Relaxed crystal structures

MnRhBe2 (Fm-3m), relaxed in PBE:
{"group": "Fm-3m", "cell": {"a": 5.521}, "sites": [["Mn", "4a", 0, 0, 0], ["Rh", "4b", 0.5, 0.5, 0.5], ["Be", "8c", 0.25, 0.25, 0.25]]}
